Relaxed structures: Imma MgB7(001) on Pnma GeSe(001)

2 cells of MgB7(001) on 3 of GeSe(001), with [010] along [100]; the film is strained by +4.7% and −4.6% in the plane and +0.2% along its normal. The learned potential PET-MAD placed the film on the substrate, for up to three pairs of terminations. DFT then relaxed up to 6 Å on each side of the interface, with the rest of the substrate held and the rest of the film rigid, and the same atoms of each slab alone.

The interface (224 B, 60 Ge, 32 Mg and 60 Se atoms), relaxed in r2SCAN+rVV10:
376
Lattice="0 10.9043 0 -11.3563 0 0 0 0 53.76" pbc="T T F"
Ge -8.517 0.512 6.836
Ge -4.731 0.512 6.836
Ge -0.946 0.512 6.836
Se -8.52 9.196 8.116
Se -4.735 9.196 8.116
Se -0.949 9.196 8.116
Se -10.409 1.534 8.196
Se -6.623 1.534 8.196
Se -2.838 1.534 8.196
Ge -10.413 4.102 8.661
Ge -6.627 4.102 8.661
Ge -2.842 4.102 8.661
Ge -10.414 9.579 9.796
Ge -6.628 9.579 9.796
Ge -2.843 9.579 9.796
Se -8.52 3.809 10.329
Se -4.735 3.809 10.329
Se -0.949 3.809 10.329
Se -10.409 7.088 10.411
Se -6.623 7.088 10.411
Se -2.838 7.088 10.411
Ge -8.517 1.29 10.982
Ge -4.731 1.29 10.982
Ge -0.946 1.29 10.982
Ge -8.515 6.818 12.106
Ge -4.73 6.818 12.106
Ge -0.944 6.818 12.106
Se -10.41 1.612 12.668
Se -6.625 1.612 12.668
Se -2.839 1.612 12.668
Se -8.517 9.292 12.771
Se -4.732 9.292 12.771
Se -0.946 9.292 12.771
Ge -10.41 4.108 13.251
Ge -6.625 4.108 13.251
Ge -2.839 4.108 13.251
Ge -10.41 9.56 14.473
Ge -6.625 9.56 14.473
Ge -2.839 9.56 14.473
Se -8.517 3.84 14.953
Se -4.732 3.84 14.953
Se -0.946 3.84 14.953
Se -10.41 7.064 15.056
Se -6.625 7.064 15.056
Se -2.839 7.064 15.056
Ge -8.517 1.344 15.536
Ge -4.732 1.344 15.536
Ge -0.946 1.344 15.536
Ge -8.517 6.796 16.759
Ge -4.732 6.796 16.759
Ge -0.946 6.796 16.759
Se -10.41 1.612 17.239
Se -6.625 1.612 17.239
Se -2.839 1.612 17.239
Se -8.517 9.292 17.342
Se -4.732 9.292 17.342
Se -0.946 9.292 17.342
Ge -10.41 4.108 17.822
Ge -6.625 4.108 17.822
Ge -2.839 4.108 17.822
Ge -10.41 9.56 19.044
Ge -6.625 9.56 19.044
Ge -2.839 9.56 19.044
Se -8.517 3.84 19.524
Se -4.732 3.84 19.524
Se -0.946 3.84 19.524
Se -10.41 7.064 19.628
Se -6.625 7.064 19.628
Se -2.839 7.064 19.628
Ge -8.517 1.344 20.107
Ge -4.732 1.344 20.107
Ge -0.946 1.344 20.107
Ge -8.517 6.796 21.33
Ge -4.732 6.796 21.33
Ge -0.946 6.796 21.33
Se -10.41 1.612 21.81
Se -6.625 1.612 21.81
Se -2.839 1.612 21.81
Se -8.517 9.292 21.913
Se -4.732 9.292 21.913
Se -0.946 9.292 21.913
Ge -10.41 4.108 22.393
Ge -6.625 4.108 22.393
Ge -2.839 4.108 22.393
Ge -10.41 9.56 23.616
Ge -6.625 9.56 23.616
Ge -2.839 9.56 23.616
Se -10.438 7.085 24.04
Se -8.517 3.84 24.095
Se -4.732 3.84 24.095
Se -0.946 3.84 24.095
Se -6.629 7.045 24.081
Se -2.815 7.011 24.135
Ge -0.967 1.327 24.71
Ge -4.826 1.317 24.869
Ge -8.423 1.415 24.885
Ge -8.546 6.927 25.775
Ge -4.782 6.925 25.807
Ge -0.98 6.893 25.774
Se -4.784 9.348 26.289
Se -8.323 9.385 26.339
Se -0.862 9.353 26.328
Se -2.857 1.655 26.448
Se -10.416 1.635 26.458
Se -6.565 1.731 26.734
Ge -3.195 4.178 26.723
Ge -10.978 4.819 26.695
Ge -10.176 10.213 27.627
Ge -2.915 9.459 27.833
Ge -5.489 3.611 27.932
Se -2.788 6.963 28.078
Se -6.768 5.649 28.192
Se -10.275 6.786 28.392
Se -1.234 3.92 28.498
Ge -1.01 6.173 29.466
Ge -8.649 5.501 29.73
Se -9.533 3.192 29.962
Se -5.131 2.685 30.23
Ge -6.414 9.946 30.201
Ge -4.825 7.151 30.419
Mg -3.387 9.779 30.501
Mg -9.152 9.862 30.483
B -7.589 0.634 31.409
B -1.989 0.692 31.531
B -8.446 2.247 31.491
B -8.331 6.56 31.477
B -1.268 6.566 31.482
B -2.051 8.116 31.468
B -7.507 8.169 31.451
B -2.846 2.103 31.639
B -1.212 2.123 31.573
B -6.69 2.166 31.562
B -6.583 6.613 31.612
B -3.031 6.566 31.58
Mg -11.024 4.238 31.858
Mg -4.874 4.702 31.857
B -10.51 8.961 32.097
B -10.508 10.654 32.134
B -4.849 8.945 32.233
B -4.874 10.624 32.151
B -9.078 8.02 32.339
B -9.1 0.734 32.365
B -3.477 0.662 32.41
B -0.529 0.678 32.45
B -0.559 8.016 32.397
B -6.218 0.71 32.514
B -3.446 8.022 32.51
B -7.597 3.394 32.608
B -2.046 3.379 32.584
B -2.075 5.342 32.589
B -7.571 5.364 32.612
B -6.21 8.037 32.612
B -9.074 2.432 33.135
B -9.068 6.3 33.085
B -0.59 6.295 33.111
B -7.687 8.929 33.12
B -1.992 8.904 33.104
B -7.69 10.738 33.099
B -2.004 10.687 33.106
B -6.233 2.413 33.222
B -3.48 2.424 33.196
B -0.566 2.403 33.177
B -6.23 6.348 33.285
B -3.44 6.318 33.256
B -10.509 5.625 33.715
B -10.505 3.089 33.774
B -4.848 3.121 33.814
B -4.838 5.66 33.889
B -2.922 0.943 34.142
B -8.605 0.975 34.122
B -1.091 7.741 34.135
B -8.62 7.762 34.114
B -6.802 0.973 34.177
B -1.126 0.955 34.154
B -7.681 2.508 34.233
B -2.018 2.496 34.222
B -7.69 6.229 34.242
B -1.997 6.205 34.227
B -6.825 7.779 34.227
B -2.899 7.769 34.185
Mg -10.971 9.788 34.178
Mg -5.375 9.836 34.245
Mg -9.072 4.368 34.764
Mg -6.286 4.365 34.828
Mg -3.418 4.361 34.841
Mg -0.569 4.365 34.85
B -10.524 2.529 35.478
B -4.851 2.539 35.495
B -10.524 6.198 35.462
B -4.849 6.198 35.523
B -9.63 0.988 35.559
B -5.762 0.985 35.593
B -3.953 0.987 35.571
B -0.085 0.985 35.58
B -9.634 7.737 35.556
B -3.943 7.748 35.588
B -0.079 7.734 35.574
B -5.765 7.752 35.611
Mg -8.087 9.818 35.85
B -7.692 3.145 35.95
B -2.014 3.145 35.95
B -7.692 5.582 35.948
B -2.014 5.582 35.948
Mg -2.376 9.814 35.859
B -9.121 2.471 36.545
B -6.264 2.468 36.541
B -3.443 2.471 36.545
B -0.586 2.468 36.541
B -9.121 6.256 36.543
B -6.265 6.258 36.543
B -3.443 6.256 36.543
B -0.587 6.258 36.543
B -10.531 8.888 36.68
B -4.853 8.888 36.68
B -10.531 10.74 36.68
B -4.853 10.74 36.68
B -10.532 3.435 37.116
B -4.854 3.435 37.116
B -10.532 5.289 37.116
B -4.854 5.289 37.116
B -9.122 0.803 37.253
B -6.263 0.805 37.254
B -3.444 0.803 37.253
B -0.585 0.805 37.254
B -9.123 7.924 37.252
B -6.262 7.921 37.255
B -3.445 7.924 37.252
B -0.584 7.921 37.255
B -7.692 0.13 37.846
B -2.014 0.13 37.846
B -7.693 8.596 37.845
B -2.014 8.596 37.845
Mg -7.687 4.374 37.964
Mg -2.009 4.374 37.964
B -9.63 2.315 38.224
B -5.755 2.314 38.222
B -3.952 2.315 38.224
B -0.077 2.314 38.222
B -9.629 6.412 38.222
B -5.754 6.413 38.222
B -3.95 6.412 38.222
B -0.076 6.413 38.222
B -10.531 0.744 38.316
B -4.853 0.744 38.316
B -10.53 7.982 38.316
B -4.852 7.982 38.316
Mg -9.109 9.816 38.926
Mg -6.274 9.815 38.926
Mg -3.431 9.816 38.926
Mg -0.596 9.815 38.926
B -7.692 0.745 39.534
B -2.014 0.745 39.534
B -7.692 7.982 39.535
B -2.014 7.982 39.535
B -8.594 2.314 39.627
B -6.79 2.314 39.629
B -2.916 2.314 39.627
B -1.112 2.314 39.629
B -8.592 6.412 39.627
B -6.789 6.414 39.63
B -2.914 6.412 39.627
B -1.111 6.414 39.63
Mg -10.525 4.37 39.881
Mg -4.847 4.37 39.881
B -10.531 0.129 40.002
B -4.853 0.129 40.002
B -10.531 8.597 40.004
B -4.853 8.597 40.004
B -9.104 0.805 40.597
B -6.282 0.803 40.597
B -3.426 0.805 40.597
B -0.603 0.803 40.597
B -9.103 7.92 40.596
B -6.282 7.923 40.599
B -3.425 7.92 40.596
B -0.604 7.923 40.599
B -7.692 3.436 40.734
B -2.014 3.436 40.734
B -7.692 5.288 40.735
B -2.014 5.288 40.735
B -7.693 8.887 41.17
B -2.015 8.887 41.17
B -7.693 10.741 41.17
B -2.015 10.741 41.17
B -9.101 2.469 41.31
B -6.284 2.472 41.307
B -3.423 2.469 41.31
B -0.605 2.472 41.307
B -9.102 6.257 41.308
B -6.283 6.255 41.307
B -3.424 6.257 41.308
B -0.605 6.255 41.307
B -10.532 3.143 41.9
B -4.854 3.143 41.9
B -10.531 5.582 41.9
B -4.853 5.582 41.9
Mg -10.526 9.827 42.018
Mg -4.848 9.827 42.018
B -8.6 0.969 42.277
B -6.781 0.969 42.278
B -2.922 0.969 42.277
B -1.103 0.969 42.278
B -8.603 7.756 42.276
B -6.784 7.756 42.28
B -2.925 7.756 42.276
B -1.106 7.756 42.28
B -7.692 2.538 42.362
B -2.014 2.538 42.362
B -7.693 6.188 42.364
B -2.015 6.188 42.364
Mg -6.277 4.366 42.926
Mg -0.599 4.366 42.926
Mg -9.139 4.364 42.982
Mg -3.461 4.364 42.982
B -10.53 2.503 43.592
B -4.852 2.503 43.592
B -10.531 6.222 43.59
B -4.853 6.222 43.59
Mg -7.715 9.814 43.553
Mg -2.037 9.814 43.553
B -9.626 0.959 43.719
B -5.753 0.956 43.713
B -3.948 0.959 43.719
B -0.074 0.956 43.713
B -9.628 7.769 43.719
B -5.757 7.768 43.714
B -3.95 7.769 43.719
B -0.079 7.768 43.714
B -7.691 3.2 44.024
B -2.013 3.2 44.024
B -7.693 5.523 44.029
B -2.014 5.523 44.029
B -9.068 2.467 44.628
B -6.305 2.461 44.612
B -3.389 2.467 44.628
B -0.626 2.461 44.612
B -9.071 6.261 44.627
B -6.306 6.261 44.617
B -3.393 6.261 44.627
B -0.628 6.261 44.617
B -10.526 8.908 44.824
B -4.848 8.908 44.824
B -10.522 10.721 44.826
B -4.844 10.721 44.826
B -10.523 3.452 45.192
B -4.845 3.452 45.192
B -10.522 5.273 45.19
B -4.844 5.273 45.19
B -9.051 0.758 45.44
B -6.348 0.774 45.429
B -3.373 0.758 45.44
B -0.67 0.774 45.429
B -9.055 7.968 45.442
B -6.351 7.952 45.431
B -3.377 7.968 45.442
B -0.673 7.952 45.431
B -7.72 8.99 45.732
B -2.042 8.99 45.732
B -7.716 10.642 45.73
B -2.038 10.642 45.73
Mg -7.329 4.34 46.064
Mg -1.651 4.34 46.064
B -9.705 2.234 46.197
B -4.027 2.234 46.197
B -5.703 2.263 46.223
B -0.025 2.263 46.223
B -9.706 6.49 46.195
B -5.705 6.459 46.226
B -4.028 6.49 46.195
B -0.027 6.459 46.226
B -10.532 0.814 46.377
B -4.854 0.814 46.377
B -10.536 7.908 46.372
B -4.858 7.908 46.372
Mg -5.942 9.815 46.941
Mg -0.264 9.815 46.941

The strained slab of Imma MgB7(001) alone (224 B and 32 Mg atoms), relaxed in r2SCAN+rVV10:
256
Lattice="0 10.9043 0 -11.3563 0 0 0 0 30.24" pbc="T T F"
Mg -8.965 9.804 6.872
Mg -3.287 9.803 6.872
B -7.705 0.728 7.667
B -2.027 0.728 7.667
B -7.705 7.975 7.667
B -2.027 7.975 7.667
B -8.556 2.21 7.755
B -2.878 2.21 7.755
B -8.557 6.493 7.755
B -2.879 6.493 7.755
B -6.911 2.145 7.864
B -1.233 2.145 7.863
Mg -9.951 4.353 7.948
Mg -4.273 4.353 7.948
B -6.911 6.558 7.863
B -1.233 6.558 7.863
B -10.545 8.969 8.338
B -4.866 8.969 8.338
B -10.544 10.639 8.338
B -4.866 10.639 8.338
B -9.177 0.716 8.624
B -6.231 0.707 8.608
B -3.499 0.716 8.624
B -0.552 0.707 8.608
B -9.178 7.987 8.625
B -6.231 7.996 8.609
B -3.499 7.987 8.625
B -0.553 7.996 8.608
B -7.675 3.393 8.834
B -1.997 3.393 8.833
B -7.675 5.31 8.834
B -1.997 5.31 8.834
B -7.697 8.905 9.264
B -2.018 8.905 9.264
B -7.696 10.703 9.264
B -2.018 10.703 9.264
B -9.138 2.421 9.4
B -6.224 2.435 9.385
B -3.46 2.421 9.4
B -0.546 2.435 9.385
B -9.138 6.283 9.4
B -6.224 6.268 9.385
B -3.46 6.282 9.4
B -0.546 6.268 9.385
B -10.522 3.139 9.997
B -4.844 3.139 9.997
B -10.523 5.564 9.998
B -4.845 5.564 9.998
B -8.591 0.944 10.329
B -2.913 0.944 10.329
B -6.794 0.957 10.335
B -1.116 0.957 10.335
B -6.794 7.746 10.335
B -1.116 7.746 10.335
B -8.591 7.759 10.329
B -2.913 7.759 10.329
B -7.688 2.488 10.437
B -2.01 2.488 10.437
B -7.688 6.216 10.437
B -2.009 6.216 10.437
Mg -10.986 9.804 10.396
Mg -5.308 9.804 10.396
Mg -6.302 4.351 11.001
Mg -0.624 4.351 11.001
Mg -9.11 4.351 11.069
Mg -3.432 4.351 11.069
B -10.528 2.529 11.682
B -4.849 2.529 11.682
B -10.528 6.173 11.683
B -4.85 6.173 11.683
B -9.623 0.981 11.761
B -5.754 0.977 11.77
B -3.945 0.981 11.761
B -0.076 0.977 11.77
B -9.623 7.722 11.76
B -5.755 7.726 11.771
B -3.945 7.722 11.76
B -0.076 7.726 11.771
Mg -8.06 9.805 12.042
Mg -2.382 9.806 12.042
B -7.689 3.134 12.143
B -2.011 3.134 12.143
B -7.689 5.57 12.141
B -2.011 5.57 12.141
B -9.118 2.46 12.738
B -6.261 2.457 12.734
B -3.44 2.46 12.738
B -0.583 2.457 12.734
B -9.118 6.244 12.736
B -6.262 6.246 12.736
B -3.439 6.244 12.736
B -0.583 6.246 12.736
B -10.528 8.877 12.873
B -4.85 8.877 12.873
B -10.528 10.729 12.874
B -4.85 10.729 12.874
B -10.529 3.424 13.309
B -4.851 3.424 13.309
B -10.529 5.277 13.309
B -4.851 5.277 13.309
B -9.119 0.792 13.446
B -6.26 0.794 13.447
B -3.441 0.792 13.446
B -0.582 0.794 13.447
B -9.12 7.913 13.446
B -6.259 7.91 13.449
B -3.441 7.913 13.446
B -0.581 7.91 13.449
B -7.689 0.119 14.039
B -2.011 0.119 14.039
B -7.689 8.584 14.039
B -2.011 8.584 14.039
Mg -7.684 4.363 14.157
Mg -2.005 4.363 14.157
B -9.627 2.304 14.417
B -5.752 2.302 14.415
B -3.949 2.304 14.417
B -0.074 2.302 14.415
B -9.626 6.4 14.415
B -5.751 6.402 14.416
B -3.947 6.4 14.415
B -0.073 6.402 14.416
B -10.528 0.733 14.51
B -4.85 0.733 14.51
B -10.527 7.971 14.51
B -4.849 7.971 14.51
Mg -9.106 9.805 15.119
Mg -6.271 9.804 15.119
Mg -3.428 9.805 15.119
Mg -0.593 9.804 15.119
B -7.689 0.734 15.727
B -2.011 0.734 15.727
B -7.689 7.97 15.728
B -2.011 7.97 15.728
B -8.591 2.303 15.82
B -6.787 2.303 15.822
B -2.913 2.303 15.82
B -1.109 2.303 15.822
B -8.589 6.4 15.82
B -6.786 6.403 15.823
B -2.911 6.4 15.82
B -1.108 6.403 15.823
Mg -10.522 4.359 16.074
Mg -4.844 4.359 16.074
B -10.528 0.118 16.196
B -4.85 0.118 16.196
B -10.528 8.586 16.198
B -4.85 8.586 16.198
B -9.101 0.794 16.791
B -6.279 0.792 16.791
B -3.423 0.794 16.791
B -0.6 0.792 16.791
B -9.1 7.909 16.789
B -6.279 7.912 16.793
B -3.422 7.909 16.789
B -0.601 7.912 16.793
B -7.689 3.425 16.928
B -2.011 3.425 16.928
B -7.689 5.277 16.928
B -2.011 5.277 16.928
B -7.69 8.876 17.364
B -2.011 8.876 17.364
B -7.69 10.729 17.364
B -2.011 10.729 17.364
B -9.098 2.458 17.503
B -6.281 2.46 17.5
B -3.42 2.458 17.503
B -0.602 2.46 17.5
B -9.099 6.246 17.502
B -6.28 6.244 17.501
B -3.421 6.246 17.502
B -0.601 6.244 17.501
B -10.528 3.132 18.093
B -4.85 3.132 18.093
B -10.528 5.571 18.093
B -4.85 5.571 18.093
Mg -10.523 9.815 18.211
Mg -4.845 9.815 18.211
B -8.597 0.958 18.471
B -6.778 0.958 18.471
B -2.919 0.958 18.471
B -1.1 0.958 18.471
B -8.6 7.745 18.47
B -6.781 7.744 18.473
B -2.921 7.745 18.47
B -1.103 7.744 18.473
B -7.689 2.526 18.556
B -2.01 2.526 18.556
B -7.69 6.177 18.558
B -2.012 6.177 18.558
Mg -6.274 4.354 19.12
Mg -0.596 4.354 19.12
Mg -9.136 4.353 19.175
Mg -3.458 4.353 19.175
Mg -7.712 9.803 19.747
Mg -2.034 9.803 19.747
B -10.527 2.492 19.785
B -4.849 2.492 19.785
B -10.528 6.211 19.783
B -4.849 6.211 19.783
B -9.623 0.947 19.912
B -5.75 0.945 19.906
B -3.945 0.947 19.912
B -0.071 0.945 19.906
B -9.625 7.758 19.912
B -5.754 7.757 19.907
B -3.947 7.758 19.912
B -0.075 7.757 19.907
B -7.688 3.189 20.218
B -2.01 3.189 20.218
B -7.689 5.512 20.222
B -2.011 5.512 20.222
B -6.301 2.45 20.806
B -0.623 2.45 20.806
B -9.065 2.455 20.822
B -3.386 2.455 20.822
B -9.068 6.25 20.82
B -6.303 6.25 20.81
B -3.389 6.25 20.82
B -0.625 6.25 20.81
B -10.523 8.897 21.017
B -4.845 8.897 21.017
B -10.519 10.71 21.019
B -4.841 10.71 21.019
B -10.52 3.441 21.386
B -4.842 3.441 21.386
B -10.519 5.262 21.384
B -4.841 5.262 21.384
B -9.048 0.746 21.633
B -3.37 0.746 21.633
B -6.345 0.763 21.622
B -0.666 0.763 21.622
B -6.348 7.941 21.624
B -0.67 7.941 21.624
B -9.052 7.957 21.635
B -3.374 7.957 21.635
B -7.717 8.979 21.925
B -2.039 8.979 21.925
B -7.713 10.631 21.924
B -2.035 10.631 21.924
Mg -7.326 4.329 22.258
Mg -1.647 4.329 22.258
B -9.702 2.223 22.39
B -4.024 2.223 22.39
B -5.7 2.252 22.417
B -0.022 2.252 22.417
B -5.702 6.448 22.419
B -0.024 6.448 22.419
B -9.703 6.479 22.388
B -4.025 6.479 22.388
B -10.529 0.803 22.571
B -4.851 0.803 22.571
B -10.533 7.896 22.565
B -4.854 7.896 22.565
Mg -5.939 9.804 23.134
Mg -0.261 9.804 23.134
